Relaxed structures: amorphous Ge35Si16Te49

A learned potential made each cell by melting and quenching, and DFT then relaxed it at 0 K.

A cell of the glass, with its volume free (Ge35Si16Te49), relaxed in r2SCAN+rVV10:
100
Lattice="14.4525 0 0 0 14.4525 0 0 0 14.4525" pbc="T T T"
Te 5.985 4.01 0.123
Si 0.731 3.948 0.544
Ge 9.479 5.341 0.51
Ge 0.492 11.393 0.537
Te 1.8 13.815 0.453
Ge 2.637 8.695 0.62
Ge 8.405 3.071 0.85
Si 8.569 11.517 0.961
Te 11.526 14.087 1.042
Te 12.053 6.043 1.179
Si 9.087 13.772 1.318
Te 6.145 11.11 1.393
Ge 12.628 11.777 1.862
Te 1.503 5.822 2.04
Te 14.006 2.341 2.066
Te 10.408 10.109 2.085
Ge 5.262 0.396 2.266
Te 8.225 6.456 2.578
Te 4.874 8.265 2.731
Ge 1.39 0.498 3.005
Te 3.554 2.182 3.165
Te 14.169 8.776 3.175
Te 2.554 11.56 3.288
Ge 4.963 12.58 3.29
Ge 8.352 2.625 3.393
Ge 6.426 4.491 3.384
Te 7.753 0.007 3.489
Ge 10.888 5.126 3.872
Ge 0.875 4.183 4.132
Ge 4.383 6.139 4.146
Si 12.215 7.339 4.15
Te 10.909 2.153 4.186
Te 12.986 12.53 4.403
Ge 3.581 9.544 4.8
Ge 10.125 11.19 4.797
Si 13.646 10.209 5.186
Ge 5.525 11.179 5.294
Te 13.176 5.288 5.477
Te 2.135 6.303 5.634
Si 6.998 4.909 5.726
Te 7.761 9.852 5.75
Te 11.54 9.032 6.094
Te 0.247 1.631 6.163
Ge 9.596 13.511 6.322
Te 9.389 5.425 6.41
Ge 1.359 13.527 6.385
Te 5.591 6.903 6.576
Te 3.859 0.119 6.68
Ge 10.414 1.449 6.657
Te 1.022 10.174 6.911
Te 6.58 2.801 7.071
Si 5.257 12.564 7.211
Si 12.655 1.563 7.597
Si 9.026 3.189 7.672
Ge 3.581 5.4 7.763
Te 11.424 12.217 7.876
Ge 0.181 7.787 8.014
Te 7.561 13.264 8.215
Ge 8.493 10.664 8.402
Te 4.214 10.952 8.861
Si 12.738 14.09 8.908
Te 12.661 3.671 9.025
Te 0.643 13.184 9.183
Te 2.039 2.571 9.423
Te 10.572 6.973 9.381
Te 2.626 7.516 9.48
Te 13.303 9.391 9.789
Ge 6.461 10.148 9.972
Ge 9.076 3.319 10.126
Te 6.344 6.064 10.27
Te 6.93 2.017 10.813
Si 11.257 2.561 10.78
Ge 8.881 5.672 10.878
Te 11.401 0.06 11.005
Ge 1.542 0.481 11.02
Te 4.044 14.257 11.042
Si 12.23 7.589 11.216
Ge 2.955 3.901 11.411
Ge 1.027 10.304 11.449
Si 1.985 6.122 11.567
Ge 5.23 8.474 11.554
Te 10.205 10.46 11.642
Ge 5.513 4.033 11.823
Te 6.928 12.242 11.785
Si 14.134 6.475 12.13
Te 13.743 12.113 12.65
Ge 9.266 6.896 13.032
Ge 14.427 0.357 13.095
Te 3.535 10.513 13.087
Te 11.549 3.337 13.163
Si 8.329 10.682 13.21
Ge 11.226 8.512 13.274
Ge 4.722 12.964 13.312
Te 3.505 6.562 13.523
Te 0.147 8.599 13.508
Te 2.428 2.617 13.64
Te 7.115 8.389 13.615
Te 8.258 0.776 13.828
Si 13.438 4.912 13.76
Ge 5.479 1.006 14.241

A cell of the glass, with its volume free (Ge35Si16Te49), relaxed in r2SCAN+rVV10:
100
Lattice="14.4683 0 0 0 14.4683 0 0 0 14.4683" pbc="T T T"
Ge 10.806 1.195 0.196
Ge 7.111 7.659 0.206
Te 4.367 6.712 0.305
Ge 10.51 5.433 0.35
Te 9.834 9.14 0.396
Te 0.447 5.195 0.549
Ge 11.892 7.572 0.541
Te 10.948 12.743 0.724
Te 6.578 0.327 1.631
Te 3.043 2.423 1.717
Te 0.031 11.538 1.729
Ge 1.176 0.362 1.943
Te 13.122 1.555 2.048
Te 4.501 9.835 2.041
Te 10.495 4.263 2.687
Si 11.857 13.914 2.733
Ge 1.579 4.377 2.837
Te 6.076 3.676 2.875
Ge 2.365 11.222 2.993
Te 12.896 7.911 3.085
Te 8.19 11.379 3.157
Te 7.455 7.374 3.427
Ge 2.918 13.624 3.44
Si 8.209 4.904 3.529
Si 5.325 13.702 3.494
Te 2.887 6.625 3.74
Si 5.669 11.376 3.681
Ge 13.111 12.19 3.893
Te 10.067 0.746 3.954
Ge 5.378 5.845 4.205
Ge 11.846 10.053 4.462
Si 8.661 13.349 4.834
Te 0.425 3.292 4.918
Ge 12.317 5.781 4.861
Te 1.511 9.824 5.045
Ge 9.427 9.945 5.194
Te 6.548 0.091 5.552
Ge 14.412 13.046 5.847
Si 2.344 13.432 5.75
Te 8.495 4.099 5.885
Te 5.444 10.576 6.081
Ge 10.163 6.082 6.318
Si 3.035 11.294 6.448
Ge 2.787 6.758 6.548
Te 4.243 2.636 6.681
Ge 2.141 4.247 6.721
Ge 12.67 9.356 6.738
Te 9.896 12.124 6.67
Te 5.431 6.03 6.789
Te 13.898 7.083 6.815
Te 13.397 0.794 6.876
Ge 8.773 8.108 6.93
Si 2.917 0.6 7.329
Te 13.902 11.513 7.978
Ge 6.671 8.474 8.34
Te 11.333 4.846 8.392
Si 0.904 1.169 8.454
Te 10.651 9.294 8.465
Te 8.749 1.39 8.637
Ge 2.02 11.026 8.645
Te 4.621 13.712 8.694
Ge 11.069 14.382 8.833
Te 0.93 3.615 9.004
Te 7.227 11.096 9.383
Si 9.366 3.677 9.598
Te 1.745 8.65 9.663
Te 7.047 4.588 9.91
Ge 12.271 7.319 9.885
Si 2.845 12.724 10.179
Ge 7.702 7.144 10.251
Te 12.339 1.697 10.51
Ge 1.175 0.024 10.649
Te 3.803 5.526 10.908
Te 10.544 12.689 11.094
Ge 8.062 13.698 11.107
Te 10.084 6.797 11.453
Si 10.284 2.829 11.58
Si 6.191 10.62 11.615
Te 4.521 1.806 11.651
Te 12.555 9.776 11.722
Te 14.244 6.141 11.794
Si 3.884 11.358 11.81
Ge 2.738 9.226 12.008
Ge 6.599 8.311 12.175
Ge 9.844 9.452 12.159
Ge 2.025 1.768 12.267
Si 4.359 7.484 12.369
Te 14.264 13.058 12.5
Ge 11.901 14.404 12.649
Te 8.557 1.422 12.821
Ge 4.905 4.264 13.031
Si 13.613 8.071 13.219
Te 11.892 3.69 13.347
Te 7.486 11.918 13.369
Ge 5.755 14.139 13.588
Ge 2.436 3.795 13.861
Ge 1.664 14.423 13.952
Te 8.008 5.192 14.07
Te 3.555 12.534 14.103
Te 1.207 9.205 14.157

A cell of the glass, with its volume free (Ge35Si16Te49), relaxed in r2SCAN+rVV10:
100
Lattice="14.5408 0 0 0 14.5408 0 0 0 14.5408" pbc="T T T"
Te 13.595 3.477 0.12
Ge 2.114 6.522 0.161
Te 9.483 2.456 0.409
Te 3.953 13.614 0.395
Ge 10.927 6.136 0.853
Si 10.454 0.176 1.01
Te 5.072 7.749 1.177
Ge 10.852 10.42 1.31
Te 0.143 0.246 1.406
Si 11.419 3.828 1.393
Te 5.088 2.23 1.747
Te 1.119 8.59 1.676
Ge 0.382 12.04 1.769
Ge 7.955 7.869 2.071
Si 12.328 0.591 2.362
Ge 3.731 9.77 2.396
Te 2.011 5.058 2.568
Te 10.845 7.99 2.697
Si 4.07 13.233 2.829
Ge 5.033 4.688 2.914
Te 9.098 13.543 2.857
Te 12.729 11.19 3.246
Ge 8.009 1.602 3.312
Ge 13.966 5.737 3.345
Si 11.779 2.655 3.416
Te 5.972 11.714 3.442
Te 7.706 5.24 3.454
Si 4.434 0.837 3.734
Ge 11.582 13.483 3.933
Te 1.96 12.211 3.973
Ge 4.102 8.583 4.598
Te 2.357 1.735 4.73
Ge 2.708 6.498 4.742
Te 13.748 3.384 4.804
Te 8.185 9.306 4.822
Ge 0.507 14.36 5.012
Te 9.956 2.337 5.093
Te 6.327 0.946 5.424
Te 0.285 7.161 5.472
Te 4.528 4.475 5.651
Si 6.792 5.737 5.751
Si 6.201 8.031 5.773
Te 10.616 5.915 5.877
Ge 5.574 12.837 5.928
Ge 13.527 11.737 6.297
Te 11.639 13.665 6.473
Ge 10.069 8.393 6.649
Te 3.333 10.099 6.626
Te 7.998 12.343 7.018
Ge 13.308 4.701 7.343
Si 8.578 5.419 7.361
Te 12.297 9.554 7.576
Te 0.955 13.448 7.56
Te 1.222 3.458 7.854
Ge 5.505 9.062 7.864
Te 8.37 1.109 8.645
Te 2.233 7.152 8.579
Si 6.633 11.051 8.628
Te 11.935 2.697 8.663
Te 8.563 7.611 8.712
Ge 9.415 3.543 8.812
Ge 14.024 0.697 9.126
Te 5.759 5.161 9.216
Te 4.095 1.492 9.319
Te 4.623 12.544 9.324
Si 4.115 8.429 9.733
Ge 1.589 4.955 9.919
Te 12.374 6.443 9.969
Te 12.224 13.436 10.109
Si 6.474 1.526 10.249
Ge 13.862 9.017 10.188
Ge 3.772 3.848 10.463
Te 0.917 11.546 10.555
Ge 3.331 10.5 10.705
Te 7.797 10.936 10.866
Si 6.762 3.725 11.047
Te 9.182 4.308 11.337
Ge 14.097 4.95 11.407
Si 5.858 12.473 11.612
Te 0.774 1.36 11.747
Te 11.817 10.114 11.748
Te 5.11 7.441 11.833
Ge 12.918 2.738 11.925
Ge 11.029 7.567 12.003
Te 1.067 8.154 12.163
Ge 8.449 7.755 12.35
Ge 12.056 0.075 12.419
Te 6.527 0.205 12.425
Te 4.97 3.85 12.845
Ge 4.147 11.378 13.012
Ge 1.561 12.054 13.124
Ge 14.335 13.944 13.3
Si 14.447 5.968 13.595
Ge 5.489 9.344 13.662
Te 10.335 13.053 13.693
Si 12.466 7.144 13.885
Ge 0.512 9.961 14.038
Ge 12.614 9.54 14.243
Te 8.084 9.905 14.189
Te 8.459 5.987 14.442

A cell of the glass, with its volume free (Ge35Si16Te49), relaxed in r2SCAN+rVV10:
100
Lattice="14.569 0 0 0 14.569 0 0 0 14.569" pbc="T T T"
Ge 9.956 13.159 0.016
Te 2.626 2.476 0.176
Ge 8.173 1.164 0.34
Ge 2.463 12.6 0.605
Si 4.48 9.01 0.768
Te 10.813 9.732 0.809
Te 14.383 13.026 0.778
Si 12.625 4.115 0.966
Te 11.122 6.132 1.122
Te 3.773 6.633 1.445
Ge 6.809 8.824 1.534
Te 11.887 1.778 1.621
Ge 0.336 1.709 1.808
Si 7.138 4.466 1.807
Si 3.129 10.591 1.922
Si 6.215 6.578 2.19
Ge 9.417 2.125 2.484
Te 0.072 4.409 2.488
Te 0.925 9.503 2.495
Te 3.426 14.107 2.611
Te 5.633 2.633 2.715
Te 8.038 12.411 3.225
Te 9.071 4.671 3.402
Ge 6.675 10.112 3.714
Ge 0.284 11.993 3.774
Ge 9.685 0.072 3.91
Ge 1.068 0.171 3.869
Ge 4.177 11.697 3.902
Si 6.224 6.374 4.564
Te 12.831 10.511 4.843
Ge 5.36 4.132 4.868
Te 2.737 4.293 4.926
Te 12.211 14.468 4.857
Te 8.74 8.789 4.962
Te 4.411 8.064 5.255
Ge 2.11 1.597 5.748
Te 0.453 7.332 5.673
Te 2.144 11.612 5.735
Te 11.545 4.037 5.805
Ge 7.972 12.659 5.855
Te 8.235 0.715 6.073
Si 2.714 6.461 6.298
Si 12.012 12.398 6.294
Ge 7.729 5.919 6.474
Ge 14.016 4.575 6.813
Ge 0.469 9.75 6.945
Te 6.59 3.572 7.046
Te 5.735 12.165 7.043
Ge 10.175 5.825 7.116
Te 14.506 1.804 7.172
Ge 9.853 11.824 7.193
Te 4.053 0.679 7.282
Te 11.442 8.117 7.421
Si 9.306 9.492 7.351
Ge 5.555 9.511 7.74
Ge 10.512 1.018 7.757
Te 13.529 12.361 8.34
Te 3.079 5.553 8.63
Te 2.848 9.739 8.658
Te 6.898 6.639 8.838
Ge 0.668 0.249 9.268
Si 10.705 4.948 9.307
Te 9.605 13.361 9.325
Te 13.304 4.977 9.443
Ge 8.344 8.735 9.517
Te 9.497 2.812 9.593
Si 4.068 1.001 9.83
Ge 13.85 7.668 9.847
Si 3.117 7.679 10.057
Te 6.344 10.304 10.367
Te 12.976 1.153 10.458
Te 6.3 2.005 10.464
Ge 12.106 13.084 10.569
Te 2.138 2.442 10.686
Te 3.982 13.207 10.733
Te 10.949 10.086 11.234
Si 4.966 8.391 11.41
Te 0.566 11.894 11.592
Te 10.298 5.879 11.711
Te 1.251 7.239 11.692
Ge 12.201 7.814 11.816
Ge 7.008 14.116 11.786
Ge 8.599 8.077 12.039
Te 6.312 6.591 12.476
Te 9.603 0.481 12.654
Si 1.441 1.23 12.838
Ge 2.324 13.522 12.76
Ge 5.239 2.777 13.001
Te 3.75 9.87 13.097
Ge 13.544 1.263 13.19
Te 13.598 4.056 13.169
Ge 11.536 11.489 13.41
Si 13.946 11.132 13.718
Te 5.574 0.28 14.032
Te 7.808 3.711 14.042
Te 7.715 11.723 13.993
Ge 12.578 7.92 14.334
Si 8.462 9.318 14.331
Ge 0.379 8.912 14.435
Ge 1.36 4.933 14.56

A cell of the glass, with its volume free (Ge35Si16Te49), relaxed in r2SCAN+rVV10:
100
Lattice="14.4396 0 0 0 14.4396 0 0 0 14.4396" pbc="T T T"
Te 1.865 7.716 0.338
Te 1.825 0.175 0.364
Te 12.352 7.265 0.379
Te 7.975 11.482 0.391
Ge 14.091 11.074 0.628
Te 4.388 4.602 0.738
Si 14.006 13.53 0.692
Te 0.669 3.442 0.814
Te 10.142 0.12 1.002
Si 6.874 5.039 1.089
Te 11.609 10.66 1.255
Te 5.224 8.327 1.585
Te 11.451 4.096 1.958
Te 7.729 2.888 2.164
Ge 14.239 7.177 2.327
Ge 3.17 12.582 2.426
Ge 6.929 10.195 2.456
Si 11.24 12.834 2.466
Si 13.841 4.745 2.597
Si 6.987 6.83 2.571
Te 1.44 10.48 2.742
Te 8.909 8.447 2.852
Te 13.461 13.908 3.135
Te 6.447 14.041 3.248
Te 3.782 2.674 3.734
Ge 5.3 11.675 3.809
Te 2.762 6.536 4.221
Ge 11.055 5.906 4.27
Te 9.926 11.743 4.304
Te 10.227 1.37 4.549
Ge 4.07 8.979 4.493
Si 8.467 3.204 4.575
Si 6.586 6.008 4.713
Te 2.195 13.829 4.719
Te 0.101 3.705 4.851
Si 4.542 4.769 4.921
Te 12.417 8.177 4.903
Ge 0.667 11.574 5.157
Ge 4.7 0.624 5.293
Ge 8.258 13.557 5.329
Ge 8.874 5.403 5.461
Ge 12.27 4.372 5.926
Te 6.066 8.002 6.124
Te 6.444 11.431 6.253
Te 6.978 2.126 6.39
Ge 1.235 7.389 6.44
Te 2.437 9.878 6.58
Si 11.428 2.175 6.653
Te 12.749 0.017 6.777
Ge 4.307 4.487 7.299
Ge 12.015 7.96 7.467
Te 9.528 8.835 7.634
Te 3.156 2.114 7.738
Ge 8.83 4.932 7.943
Ge 6.267 13.581 7.925
Si 6.562 4.044 8.017
Te 12.57 5.55 8.228
Te 8.918 12.93 8.329
Te 2.847 6.251 8.541
Te 1.931 13.479 8.508
Te 9.879 2.399 8.743
Ge 4.409 8.432 8.811
Si 14.191 0.127 8.895
Te 13.724 9.444 8.904
Ge 11.676 11.296 9.014
Ge 8.742 7.01 9.299
Te 14.2 2.534 9.619
Te 4.925 11.959 9.808
Ge 6.357 7.239 10.038
Si 3.992 1.928 10.136
Te 6.449 2.868 10.346
Ge 12.921 13.113 10.299
Ge 11.826 2.41 10.703
Si 8.826 12.14 10.73
Te 2.765 8.999 10.985
Te 10.618 6.833 11.238
Ge 3.962 14.12 11.158
Te 0.096 5.823 11.389
Ge 13.232 8.172 11.403
Te 10.643 10.552 11.414
Si 6.752 11.298 11.472
Ge 6.283 5.287 11.606
Si 11.555 0.147 11.652
Te 0.221 11.804 11.838
Te 2.603 3.059 11.897
Te 9.031 14.342 11.906
Te 6.715 8.805 12.202
Ge 2.305 6.845 12.343
Ge 11.719 4.266 12.404
Ge 4.052 5.099 12.642
Ge 2.353 13.023 12.758
Te 9.315 3.288 13.136
Te 5.601 0.267 13.22
Ge 8.006 5.503 13.432
Ge 9.177 7.856 13.392
Si 6.002 12.229 13.484
Ge 14.146 8.903 13.723
Ge 12.296 0.406 13.97
Te 3.807 11.075 13.975
Ge 12.713 2.89 14.357

A cell of the glass, with its volume free (Ge35Si16Te49), relaxed in r2SCAN+rVV10:
100
Lattice="14.522 0 0 0 14.522 0 0 0 14.522" pbc="T T T"
Te 12.899 6.387 0.056
Ge 8.301 6.954 0.15
Ge 5.703 7.174 0.485
Te 9.598 1.275 0.901
Te 1.504 11.999 0.897
Te 14.356 0.762 1.204
Te 6.529 13.549 1.247
Ge 10.94 13.563 1.157
Si 11.138 3.197 1.565
Te 3.198 1.159 1.672
Te 6.522 3.378 1.838
Te 1.893 4.537 1.837
Te 12.773 9.854 1.839
Si 5.541 1.12 2.416
Si 12.816 13.807 2.543
Si 13.121 2.491 2.599
Te 9.542 6.921 2.561
Te 9.464 11.822 2.558
Te 5.057 7.515 3.009
Te 1.009 7.929 3.173
Ge 9.885 4.42 3.34
Si 13.321 11.734 3.502
Ge 2.862 6.183 3.621
Ge 0.22 3.814 3.75
Ge 2.241 14.437 3.818
Si 7.799 3.38 4.002
Te 7.474 9.937 3.981
Ge 13.5 6.03 4.264
Ge 1.094 11.99 4.3
Te 12.041 0.922 4.416
Si 11.185 11.227 4.413
Si 5.674 0.9 4.759
Ge 7.861 7.438 4.799
Si 1.41 1.996 4.906
Te 8.217 1.068 4.971
Te 12.076 8.953 5.168
Ge 1.45 9.629 5.219
Te 4.311 13.402 5.31
Te 6.206 4.707 5.607
Te 11.065 4.82 5.689
Te 4.042 9.187 5.834
Ge 7.293 11.823 5.911
Ge 14.186 0.815 6.1
Ge 2.629 5.507 6.06
Ge 10.117 7.318 6.053
Ge 5.07 2.49 6.496
Te 10.15 12.358 6.471
Ge 2.632 3.118 6.674
Te 14.469 12.819 6.673
Te 0.078 5.95 6.765
Ge 0.274 8.576 7.352
Ge 3.772 7.194 7.515
Ge 7.777 5.929 7.77
Te 7.094 10.085 8.041
Te 13.173 2.161 8.121
Si 10.651 8.191 8.219
Ge 9.633 10.374 8.183
Si 6.57 2.023 8.424
Te 7.436 14.171 8.512
Te 3.782 11.657 8.705
Ge 1.198 3.029 8.812
Te 8.529 3.533 8.768
Si 5.634 6.404 8.915
Te 1.834 0.431 9.214
Ge 12.761 11.428 9.184
Te 2.103 8.142 9.278
Te 12.896 8.599 9.31
Ge 12.619 0.015 9.828
Te 4.132 4.474 9.81
Ge 5.333 13.363 9.813
Te 9.36 7.115 10.083
Te 12.636 4.968 10.418
Ge 5.421 2.293 10.503
Te 10.262 11.365 10.529
Si 3.862 0.536 10.698
Ge 0.791 4.701 10.85
Te 0.275 11.307 10.936
Te 5.582 7.846 11.06
Ge 4.117 10.379 11.068
Ge 8.361 9.371 11.358
Ge 0.174 14.479 11.437
Te 10.938 1.31 11.472
Ge 3.086 6.457 11.812
Te 6.32 12.03 11.851
Si 12.349 3.226 12.242
Ge 11.898 7.762 12.424
Te 6.877 1.826 12.616
Te 0.287 2.681 12.638
Ge 13.942 9.524 12.755
Te 2.911 14.258 12.863
Te 9.064 4.871 13.252
Ge 5.545 14.173 13.408
Ge 3.039 10.571 13.534
Te 12.235 12.844 13.471
Te 1.637 8.3 13.62
Te 9.664 9.115 13.79
Te 4.476 5.236 13.858
Si 11.423 4.433 14.093
Te 5.493 9.701 14.334
Si 13.837 11.141 14.509
